Relaxed crystal structures

ZnC2O4 (P21/c), relaxed in r2SCAN:
{"group": "P2_1/n", "cell": {"a": 5.8, "b": 5.121, "c": 5.33, "beta": 113.3}, "sites": [["Zn", "2a", 0, 0, 0], ["C", "4e", 0.0898, 0.1182, 0.5453], ["O", "4e", 0.1775, 0.2029, 0.3791], ["O", "4e", 0.135, 0.2099, 0.7777]]}

ZnCO3 (P4122), relaxed in r2SCAN:
{"group": "P4_122", "cell": {"a": 4.682, "c": 13.055}, "sites": [["Zn", "4c", 0.1028, 0.1028, 0.375], ["C", "4a", 0, 0.3823, 0], ["O", "4a", 0, 0.1001, 0], ["O", "8d", 0.0665, 0.501, 0.0837]]}

ZnCO3 (P3121), relaxed in r2SCAN:
{"group": "P3_121", "cell": {"a": 4.701, "c": 8.888}, "sites": [["Zn", "3a", 0.1889, 0, "1/3"], ["C", "3b", 0.4125, 0, "5/6"], ["O", "3b", 0.1329, 0, "5/6"], ["O", "6c", 0.6454, 0.2208, 0.7562]]}

Sc2(CO3)3 (R32), relaxed in r2SCAN:
{"group": "R32", "cell": {"a": 7.155, "c": 11.404}, "sites": [["Sc", "6c", 0, 0, 0.1405], ["C", "9d", 0.3923, 0, 0], ["O", "9d", 0.2104, 0, 0], ["O", "18f", 0.5157, 0.0702, 0.0887]]}

Hf(CO3)2 (P21/c), relaxed in r2SCAN:
{"group": "P2_1/n", "cell": {"a": 5.796, "b": 8.16, "c": 4.988, "beta": 102.99}, "sites": [["Hf", "2a", 0, 0, 0], ["C", "4e", 0.2767, 0.1367, 0.5763], ["O", "4e", 0.216, 0.0298, 0.3853], ["O", "4e", 0.2553, 0.1066, 0.8198], ["O", "4e", 0.3623, 0.2733, 0.522]]}

Ti(CO3)2 (P21/c), relaxed in r2SCAN:
{"group": "P2_1/n", "cell": {"a": 5.687, "b": 7.829, "c": 4.741, "beta": 105.7}, "sites": [["Ti", "2a", 0, 0, 0], ["C", "4e", 0.2654, 0.1451, 0.5895], ["O", "4e", 0.2067, 0.0273, 0.3952], ["O", "4e", 0.247, 0.1223, 0.8475], ["O", "4e", 0.3489, 0.2862, 0.522]]}

Hf(CO3)2 (P21/c), relaxed in r2SCAN:
{"group": "P2_1/c", "cell": {"a": 4.952, "b": 5.545, "c": 9.753, "beta": 120.7}, "sites": [["Hf", "2a", 0, 0, 0], ["C", "4e", 0.3442, 0.2546, 0.8445], ["O", "4e", 0.1215, 0.181, 0.2074], ["O", "4e", 0.2867, 0.2157, 0.9566], ["O", "4e", 0.3777, 0.7306, 0.6301]]}

In2(CO3)3 (R32), relaxed in r2SCAN:
{"group": "R32", "cell": {"a": 6.9, "c": 11.838}, "sites": [["In", "6c", 0, 0, 0.137], ["C", "9d", 0.4083, 0, 0], ["O", "9d", 0.2183, 0, 0], ["O", "18f", 0.526, 0.0517, 0.089]]}

Sn(CO3)2 (P21/c), relaxed in r2SCAN:
{"group": "P2_1/c", "cell": {"a": 4.715, "b": 5.415, "c": 9.335, "beta": 121.37}, "sites": [["Sn", "2a", 0, 0, 0], ["C", "4e", 0.3431, 0.2612, 0.8475], ["O", "4e", 0.0783, 0.1698, 0.2139], ["O", "4e", 0.3331, 0.219, 0.9803], ["O", "4e", 0.3834, 0.7404, 0.6495]]}

Pb(CO3)2 (P21/c), relaxed in r2SCAN:
{"group": "P2_1/c", "cell": {"a": 4.822, "b": 5.555, "c": 9.54, "beta": 122.07}, "sites": [["Pb", "2a", 0, 0, 0], ["C", "4e", 0.3481, 0.2736, 0.8533], ["O", "4e", 0.0768, 0.1529, 0.2286], ["O", "4e", 0.3626, 0.224, 0.9885], ["O", "4e", 0.3963, 0.7567, 0.6553]]}

Pb(CO3)2 (Pa-3), relaxed in r2SCAN:
{"group": "Pa-3", "cell": {"a": 7.692}, "sites": [["Pb", "4a", 0, 0, 0], ["C", "8c", 0.3214, 0.3214, 0.3214], ["O", "24d", 0.3117, 0.4437, 0.2092]]}

Pb(CO3)2 (I-42d), relaxed in r2SCAN:
{"group": "I-42d", "cell": {"a": 6.11, "c": 15.131}, "sites": [["Pb", "4a", 0, 0, 0], ["C", "8d", 0.1871, 0.25, 0.125], ["O", "8d", 0.976, 0.25, 0.125], ["O", "16e", 0.2884, 0.1434, 0.0643]]}

Pb(CO3)2 (R-3), relaxed in r2SCAN:
{"group": "R-3", "cell": {"a": 4.876, "c": 16.478}, "sites": [["Pb", "3a", 0, 0, 0], ["C", "6c", 0, 0, 0.2602], ["O", "18f", 0.2628, -0.0008, 0.2591]]}
